Relaxed surfaces of BiPO4 (P3121)

Miller indices refer to the conventional cell with roughly a = 7.0 Å, c = 6.4 Å. A slab's termination, or an adsorbate's site, needn't be the most stable one. Unless it was free, the lattice is the bulk crystal's, which may come from another functional.

A (10-10) slab (6 Bi, 24 O and 6 P atoms), relaxed in r2SCAN with the first 15 atoms held:
36
Lattice="6.4732 0 0 0 7.0042 0 0 0 26.1243" pbc="T T F"
O 1.91 1.302 10.911
O 0.043 6.569 11.123
Bi 4.315 0.107 11.87
P 1.079 0.429 11.87
O 2.115 6.569 12.617
O 0.247 1.302 12.829
O 4.563 5.432 13.296
O 4.273 1.322 14.153
O 6.226 3.772 14.254
P 5.394 5.039 14.531
Bi 2.158 5.2 14.81
O 2.2 2.615 14.899
O 6.431 6.117 14.906
Bi 0 1.697 14.996
P 3.237 1.537 15.274
O 4.272 1.836 7.399
O 4.356 5.056 7.929
O 6.201 0.387 8.316
P 5.301 1.647 8.505
Bi 2.332 1.69 8.724
O 6.277 2.804 8.733
O 2.291 6.273 8.854
P 3.311 5.147 9.044
Bi 6.277 5.323 9.056
O 2.507 3.874 9.288
O 4.364 1.429 9.77
O 4.248 5.447 10.306
O 2.427 0.263 15.561
O 4.38 4.825 15.701
O 4.082 1.953 16.499
O 1.829 4.832 16.892
O 0.028 2.981 17.107
Bi 4.468 3.78 17.74
P 1.005 3.972 17.918
O 6.398 4.814 18.621
O 2.042 3.258 18.733

A (10-12) slab (12 Bi, 48 O and 12 P atoms), relaxed in r2SCAN:
72
Lattice="7.0042 0 0 0 13.7506 0 0 0 26.9589" pbc="T T F"
O 3.848 0.058 7.91
O 3.226 4.563 8.182
O 2.149 2.415 8.907
Bi 2.03 6.453 8.924
O 4.147 7.114 8.876
O 5.183 11.93 8.925
P 4.881 13.431 8.961
O 6.649 6.785 9.077
O 6.142 0.524 9.155
Bi 2.008 0.369 9.432
P 2.848 3.691 9.361
Bi 6.734 10.421 9.456
P 5.38 7.217 9.763
O 1.564 9.242 10.144
O 1.873 4.629 10.192
O 5.507 8.752 10.184
O 4.045 0.019 10.315
O 3.973 3.382 10.4
O 0.884 12.186 10.638
O 2.217 7.053 11.069
O 5.149 6.571 11.162
P 1.973 8.535 11.438
O 1.534 1.243 11.517
Bi 5.446 1.423 11.477
O 6.139 10.824 11.552
P 0.063 12.026 11.928
Bi 3.529 4.931 12.131
O 3.232 9.167 12.069
O 6.232 13.256 12.324
O 0.903 8.639 12.54
Bi 5.311 8.599 12.594
O 3.759 0.926 12.694
P 2.374 1.551 12.77
O 5.231 3.785 12.888
O 2.488 3.074 13.026
O 0.898 11.737 13.174
O 4.4 6.82 13.785
O 5.99 1.732 13.932
O 1.729 1.021 14.071
P 5.876 3.255 14.188
O 0.256 3.88 14.264
O 4.405 9.918 14.419
Bi 1.809 9.957 14.365
O 2.73 5.301 14.635
Bi 0.027 13.626 14.828
O 6.735 9.389 14.889
P 3.565 6.531 15.031
O 5.037 3.563 15.442
O 2.637 7.733 15.407
Bi 1.944 3.383 15.482
P 5.475 10.021 15.521
O 1.647 11.986 15.797
O 5.719 11.504 15.889
O 4.386 6.371 16.321
O 0.471 1.425 16.559
O 0.543 4.787 16.644
O 5.375 0.177 16.767
O 5.067 9.314 16.815
O 2.005 9.804 16.775
P 1.878 11.339 17.196
Bi 5.51 4.437 17.527
Bi 3.232 8.136 17.503
P 6.35 1.115 17.597
O 2.64 4.282 17.803
O 3.146 11.772 17.882
P 1.379 5.125 17.998
O 1.681 6.627 18.034
Bi 5.532 12.103 18.035
O 5.651 2.391 18.052
O 0.645 11.442 18.083
O 6.728 0.244 18.776
O 0.346 4.748 19.048

A (21-30) slab (15 Bi, 60 O and 15 P atoms), relaxed in r2SCAN with the first 36 atoms held:
90
Lattice="6.4732 0 0 0 18.5313 0 0 0 26.9582" pbc="T T F"
P 5.394 7.199 11.097
Bi 2.158 7.26 11.413
Bi 4.315 16.647 11.553
P 1.079 16.951 11.659
O 6.431 8.096 11.804
O 4.273 10.429 11.815
O 4.068 3.614 11.949
O 4.358 6.629 12.086
O 2.115 15.89 12.081
O 4.563 14.594 12.351
Bi 0 10.508 12.735
O 6.226 12.711 12.713
O 2.405 8.977 12.792
P 3.237 10.265 12.945
O 2.2 11.407 12.944
O 0.247 17.462 12.85
O 0.043 4.466 12.963
O 1.91 6.177 13.331
P 5.394 13.817 13.39
Bi 2.158 13.878 13.706
Bi 4.315 4.734 13.846
P 1.079 5.038 13.951
O 6.431 14.714 14.097
O 4.273 17.048 14.108
O 4.068 10.233 14.242
O 2.115 3.977 14.374
O 4.358 13.247 14.379
O 4.563 2.681 14.644
O 6.226 0.798 15.006
Bi 0 17.127 15.027
O 0.247 5.549 15.143
O 2.405 15.596 15.085
P 3.237 16.883 15.238
O 2.2 18.025 15.237
O 0.043 11.085 15.256
O 1.91 12.795 15.624
O 4.357 15.787 7.183
O 4.28 1.189 7.838
O 2.289 14.556 8.211
P 3.242 15.697 8.252
O 2.388 16.994 8.332
O 6.202 18.072 8.317
O 0.114 9.966 8.388
Bi 6.272 15.931 8.38
P 5.284 0.693 8.862
Bi 2.336 0.619 9.038
O 2.233 11.39 9.02
O 6.269 1.734 9.4
P 1.15 10.367 9.397
Bi 4.157 10.132 9.514
O 4.281 4.013 9.566
O 4.234 15.664 9.554
O 2.123 9.163 9.838
O 4.369 0.119 10.008
O 4.552 8.001 10.079
O 2.428 2.436 10.417
O 6.206 6.08 10.42
P 3.203 3.731 10.624
Bi 6.247 3.842 10.621
O 0.315 10.844 10.645
O 2.148 4.836 10.729
O 0.034 16.318 10.69
O 1.871 18.08 11.008
P 5.395 1.906 15.661
Bi 2.069 2.05 16.05
Bi 4.519 11.506 16.111
O 4.22 5.204 16.265
P 1.011 11.746 16.316
O 6.392 2.842 16.373
O 4.083 16.865 16.534
O 4.38 1.336 16.708
O 2.025 10.687 16.844
O 4.6 9.477 17.087
O 2.337 3.858 17.345
Bi 6.218 5.223 17.318
O 5.903 7.361 17.33
O 0.02 12.287 17.328
O 0.028 17.714 17.427
P 3.256 5.084 17.51
O 2.284 6.308 17.55
O 1.75 1.053 17.908
Bi 2.312 8.611 17.896
P 5.38 8.58 18.128
Bi 4.458 18.218 18.28
P 0.991 18.36 18.54
O 4.236 5.003 18.662
O 0.138 9.22 18.759
O 2.071 17.424 19.001
O 4.219 8.24 19.1
O 6.388 0.299 19.529

A (11-20) slab (9 Bi, 36 O and 9 P atoms), relaxed in r2SCAN with the first 22 atoms held:
54
Lattice="6.4732 0 0 0 12.1316 0 0 0 24.5144" pbc="T T F"
O 4.358 5.319 10.28
O 6.431 6.812 10.28
O 0.043 3.03 10.732
O 4.273 9.102 10.732
O 1.91 4.64 11.417
O 2.405 7.492 11.417
Bi 4.315 3.126 11.65
Bi 0 9.006 11.65
P 1.079 3.404 11.811
P 3.237 8.727 11.811
O 4.563 0.959 12.045
O 2.115 2.283 12.025
O 2.2 9.849 12.025
O 6.226 11.173 12.045
P 5.394 0 12.918
O 0.247 3.681 13.078
O 4.068 8.45 13.078
Bi 2.158 0 13.24
O 6.431 0.747 13.782
O 4.358 11.385 13.782
O 4.273 3.036 14.234
O 0.043 9.095 14.234
O 4.188 2.816 7.264
O 0.127 9.316 7.264
O 2.065 1.559 8.176
O 2.25 10.573 8.176
P 3.158 2.629 8.338
P 1.158 9.502 8.338
Bi 0.148 2.889 8.42
Bi 4.167 9.242 8.42
O 2.187 3.902 8.528
O 2.128 8.23 8.528
O 6.232 5.098 8.551
O 4.557 7.034 8.551
P 5.394 6.066 9.418
O 3.996 2.407 9.652
Bi 2.158 6.066 9.678
O 0.32 9.724 9.652
O 2.399 1.464 14.932
O 1.916 10.668 14.932
Bi 6.253 2.836 15.174
Bi 4.535 9.296 15.174
P 3.294 2.629 15.403
P 1.021 9.502 15.403
O 6.005 4.975 15.613
O 4.784 7.156 15.613
O 2.295 3.798 15.693
O 2.021 8.334 15.693
Bi 2.158 6.066 16.287
O 4.272 2.314 16.517
P 5.394 6.066 16.539
O 0.044 9.818 16.517
O 4.169 5.606 17.364
O 0.147 6.525 17.364
